Relaxed point defects in ZnAlON (Pmn21)

Each is one defect in a periodic cell, named by the atoms that it adds and removes. Nearby atoms may have rearranged, and its site needn't be the most stable one. Unless it was free, the lattice is the bulk crystal's, which may come from another functional.

Be in place of one Al atom (Al15BeN16O16Zn16, charge -1), relaxed in r2SCAN:
64
Lattice="-6.2839 5.4763 5.3054 -6.2839 5.4763 -5.3054 -6.2839 -5.4763 5.3054" pbc="T T T"
N -9.431 5.733 -1.697
Zn -9.425 2.214 -1.561
Zn -6.284 2.227 -1.563
Zn -3.142 2.214 -1.559
Zn -9.429 7.708 -1.554
O -10.995 3.255 -1.071
O -7.859 3.254 -1.054
O -4.708 3.255 -1.055
Al -7.832 5.085 -0.979
O -10.999 8.741 -1.044
Al -10.992 5.067 -0.936
N -7.855 5.24 0.931
N -11.057 -0.21 0.98
N -7.867 -0.245 0.958
N -4.701 -0.246 0.957
N -1.512 -0.209 0.979
N -10.998 5.202 0.959
Zn -11.034 3.21 1.094
Zn -7.857 3.271 1.091
Zn -4.711 3.271 1.091
Zn -11.023 8.796 1.147
O -12.568 2.15 1.574
O -9.417 2.233 1.602
O -6.284 2.226 1.597
O -3.152 2.232 1.602
O -12.568 7.683 1.604
O -9.445 7.696 1.597
Be -12.566 0.398 1.713
Al -9.47 0.411 1.712
Al -6.284 0.407 1.717
Al -3.099 0.41 1.713
Al -12.566 5.87 1.717
Al -9.426 5.876 1.711
N -12.567 0.225 3.536
N -9.419 0.257 3.608
N -6.284 0.252 3.612
Zn -12.568 2.174 3.648
N -15.718 5.719 3.606
N -12.568 5.726 3.612
N -9.416 5.719 3.607
Zn -6.284 -3.272 3.762
Zn -9.422 2.232 3.751
Zn -6.284 2.229 3.761
O -7.856 -2.221 4.235
O -14.124 3.252 4.246
O -11.011 3.252 4.246
Al -11.018 -0.391 4.327
O -7.852 3.264 4.261
Al -7.86 -0.409 4.371
Al -17.301 5.087 4.41
Al -14.143 5.066 4.37
Al -10.992 5.066 4.37
Al -7.834 5.087 4.409
N -10.998 -0.236 6.236
N -7.852 -0.274 6.265
Zn -7.818 -2.267 6.4
Zn -14.147 3.248 6.387
Zn -10.988 3.248 6.388
Zn -7.828 3.319 6.451
O -12.568 2.23 6.908
O -9.406 2.219 6.902
Al -12.568 0.411 7.007
Al -9.425 0.398 7.015
N -12.567 0.244 8.89

Be in place of one Al atom (Al15BeN16O16Zn16, charge +1), loosely relaxed in r2SCAN:
64
Lattice="-6.2839 5.4763 5.3054 -6.2839 5.4763 -5.3054 -6.2839 -5.4763 5.3054" pbc="T T T"
N -9.473 5.736 -1.668
Zn -9.409 2.228 -1.58
Zn -3.177 2.224 -1.583
Zn -6.303 2.22 -1.549
Zn -9.463 7.691 -1.471
O -11.008 3.234 -1.075
O -4.732 3.282 -1.079
O -7.862 3.267 -1.042
Al -11.026 5.044 -0.921
Al -7.898 5.077 -0.939
O -10.997 8.79 -0.94
N -7.848 -0.255 0.947
N -10.921 0.002 0.853
N -7.882 5.275 0.938
N -4.717 -0.238 0.953
N -1.571 -0.236 1.022
Zn -10.951 3.117 1.044
N -11.029 5.114 0.987
O -11.821 1.21 1.116
Zn -7.798 3.323 1.118
Zn -4.752 3.278 1.064
Zn -11.098 8.847 1.137
O -6.268 2.236 1.632
O -3.171 2.22 1.647
O -12.576 7.692 1.604
O -9.524 7.724 1.586
Al -6.274 0.416 1.721
Al -3.156 0.392 1.748
Al -9.334 0.495 1.746
O -9.319 2.283 1.663
Al -12.566 5.868 1.735
Al -9.461 5.87 1.727
Be -12.85 0.294 1.896
N -12.63 0.265 3.558
N -9.435 0.27 3.606
N -6.289 0.264 3.613
N -15.693 5.73 3.557
N -12.569 5.734 3.615
N -9.421 5.733 3.62
Zn -6.308 -3.281 3.795
Zn -6.277 2.241 3.784
Zn -9.413 2.26 3.789
Zn -12.57 2.142 3.985
O -14.139 3.251 4.22
O -11.026 3.255 4.239
O -7.877 -2.222 4.302
Al -11.03 -0.378 4.322
Al -7.857 -0.381 4.348
O -7.84 3.277 4.302
Al -17.279 5.122 4.28
Al -14.138 5.07 4.354
Al -11 5.075 4.369
Al -7.845 5.098 4.423
N -11.018 -0.226 6.225
N -7.86 -0.219 6.244
Zn -8.137 -2.102 6.356
Zn -14.199 3.257 6.421
Zn -11.024 3.288 6.443
Zn -7.869 3.275 6.43
O -12.603 2.237 6.86
O -9.452 2.243 6.891
Al -12.595 0.428 7.004
Al -9.45 0.446 6.989
N -12.586 0.249 8.878

Be in place of one Al atom (Al15BeN16O16Zn16, charge +3), loosely relaxed in r2SCAN:
64
Lattice="-6.2839 5.4763 5.3054 -6.2839 5.4763 -5.3054 -6.2839 -5.4763 5.3054" pbc="T T T"
N -9.377 5.703 -1.746
Zn -3.074 2.172 -1.591
Zn -9.419 2.269 -1.612
Zn -9.352 7.652 -1.588
Zn -6.206 2.181 -1.54
O -7.789 3.226 -1.125
O -10.978 3.26 -1.06
O -10.982 8.771 -1.085
Al -7.845 5.002 -1.032
Al -10.955 5.074 -0.969
O -4.62 3.162 -0.919
N -7.819 5.215 0.833
Zn -10.999 8.244 0.782
N -4.757 -0.228 0.936
N -1.61 -0.168 0.893
N -10.982 5.256 0.923
N -8.007 -0.246 1.02
Zn -7.95 3.228 1.047
Zn -11.025 3.263 1.02
Zn -4.797 3.102 1.131
Be -12.942 0.702 1.36
O -12.681 2.24 1.543
O -9.533 2.198 1.644
O -6.406 2.194 1.594
O -12.571 7.699 1.641
O -9.392 7.679 1.572
Al -6.341 0.38 1.706
Al -3.18 0.408 1.678
O -3.173 2.223 1.651
Al -9.386 5.847 1.671
Al -12.549 5.858 1.744
Al -9.445 0.453 1.98
N -11.713 0.065 2.268
N -12.187 -0.091 3.438
Zn -12.592 2.817 3.395
N -9.414 5.695 3.547
N -6.225 0.255 3.583
N -12.582 5.677 3.631
N -15.677 5.787 3.574
Zn -6.254 -3.236 3.703
Zn -6.351 2.197 3.694
N -9.325 0.292 3.807
Zn -9.402 2.259 3.897
O -7.828 -2.216 4.223
O -14.185 3.296 4.285
O -10.99 3.266 4.255
O -7.812 3.272 4.281
Al -7.859 5.073 4.338
Al -7.729 -0.407 4.401
Al -14.193 5.122 4.427
Al -10.972 5.095 4.367
Al -10.73 -0.552 4.604
Zn -7.988 -2.206 6.312
N -7.798 -0.266 6.268
Zn -14.124 3.27 6.414
Zn -10.996 3.283 6.401
Zn -7.8 3.356 6.437
N -10.955 -0.336 6.483
O -9.39 2.27 6.841
O -12.558 2.235 6.867
Al -12.618 0.449 6.96
Al -9.306 0.485 6.992
Al -10.985 -0.524 8.886
N -12.603 0.269 8.855

Be in place of one Al atom (Al15BeN16O16Zn16, atomic moments summing to 0.8 μB), loosely relaxed in r2SCAN:
64
Lattice="-6.2839 5.4763 5.3054 -6.2839 5.4763 -5.3054 -6.2839 -5.4763 5.3054" pbc="T T T"
N -9.428 5.744 -1.692
Zn -9.425 2.223 -1.56
Zn -6.285 2.224 -1.554
Zn -3.142 2.22 -1.558
Zn -9.43 7.718 -1.545
O -10.994 3.26 -1.07
O -7.856 3.261 -1.063
O -4.712 3.256 -1.062
Al -7.84 5.084 -0.964
O -11 8.743 -1.043
Al -10.994 5.071 -0.933
N -7.85 5.245 0.935
N -11.064 -0.219 0.965
N -7.872 -0.245 0.951
N -4.688 -0.245 0.956
N -1.524 -0.23 0.968
N -11 5.208 0.961
Zn -11.034 3.223 1.087
Zn -7.857 3.276 1.09
Zn -4.713 3.28 1.089
Zn -11.02 8.786 1.141
O -12.568 2.146 1.572
O -9.425 2.24 1.595
O -6.284 2.231 1.589
O -3.145 2.249 1.598
O -12.567 7.694 1.596
O -9.448 7.704 1.592
Al -9.463 0.431 1.718
Al -6.284 0.417 1.719
Al -3.107 0.443 1.736
Al -12.571 5.877 1.716
Al -9.425 5.881 1.71
Be -12.526 0.462 1.765
N -12.575 0.239 3.526
N -9.43 0.262 3.602
N -6.283 0.255 3.606
N -15.717 5.729 3.604
N -12.565 5.73 3.61
N -9.415 5.725 3.612
Zn -12.572 2.192 3.673
Zn -6.282 -3.259 3.758
Zn -9.422 2.236 3.755
Zn -6.282 2.23 3.759
O -7.857 -2.219 4.235
O -14.124 3.257 4.246
O -11.012 3.252 4.246
Al -11.018 -0.4 4.329
O -7.853 3.264 4.262
Al -7.86 -0.408 4.364
Al -17.297 5.084 4.383
Al -14.142 5.07 4.36
Al -10.993 5.066 4.364
Al -7.824 5.08 4.375
N -11 -0.226 6.23
N -7.855 -0.266 6.257
Zn -7.816 -2.251 6.395
Zn -14.147 3.251 6.39
Zn -10.993 3.252 6.392
Zn -7.826 3.302 6.448
O -12.569 2.239 6.904
O -9.406 2.233 6.895
Al -12.566 0.422 7.007
Al -9.424 0.411 7.011
N -12.562 0.257 8.889

Be in place of one Al atom (Al15BeN16O16Zn16, charge +2, atomic moments summing to 0.7 μB), loosely relaxed in r2SCAN:
64
Lattice="-6.2839 5.4763 5.3054 -6.2839 5.4763 -5.3054 -6.2839 -5.4763 5.3054" pbc="T T T"
N -9.381 5.712 -1.751
Zn -9.405 2.23 -1.598
Zn -3.076 2.164 -1.577
Zn -6.23 2.179 -1.534
Zn -9.421 7.668 -1.484
O -10.965 3.236 -1.068
O -7.801 3.236 -1.111
Al -7.826 5.016 -1.069
O -4.633 3.183 -0.971
Al -10.95 5.051 -0.97
O -10.99 8.806 -0.874
N -7.828 5.269 0.807
N -4.756 -0.213 0.909
N -1.624 -0.16 0.879
N -10.991 5.223 0.912
N -7.977 -0.256 0.967
Zn -4.79 3.174 1.102
Zn -11.053 3.251 1.061
Zn -7.93 3.27 1.061
Zn -11.068 8.819 1.236
Be -12.878 0.628 1.362
O -12.663 2.184 1.523
O -9.507 2.195 1.609
O -6.381 2.232 1.632
Al -9.427 5.904 1.634
O -12.59 7.719 1.629
O -9.473 7.742 1.578
Al -6.335 0.409 1.698
Al -3.183 0.447 1.672
O -3.197 2.268 1.693
Al -12.539 5.891 1.715
Al -9.424 0.442 1.918
N -11.602 -0.169 2.055
N -12.191 0.034 3.34
Zn -12.542 2.3 3.513
N -9.422 5.686 3.516
N -6.224 0.239 3.58
N -15.674 5.731 3.554
N -12.576 5.701 3.602
Zn -6.257 -3.24 3.715
N -9.313 0.286 3.745
Zn -6.283 2.183 3.814
Zn -9.396 2.257 3.851
O -14.102 3.214 4.249
O -11.016 3.229 4.236
O -7.829 -2.234 4.252
O -7.81 3.264 4.265
Al -10.993 5.062 4.327
Al -7.873 5.068 4.326
Al -7.744 -0.424 4.395
Al -14.144 5.047 4.367
Al -10.785 -0.511 4.486
N -7.804 -0.249 6.258
Zn -7.94 -2.199 6.398
N -10.974 -0.281 6.354
Zn -14.147 3.245 6.39
Zn -11 3.296 6.392
Zn -7.832 3.354 6.426
Al -12.6 0.456 6.942
O -12.563 2.248 6.884
O -9.41 2.263 6.866
Al -9.343 0.467 6.961
N -12.599 0.255 8.841
Al -10.995 -0.527 9.05
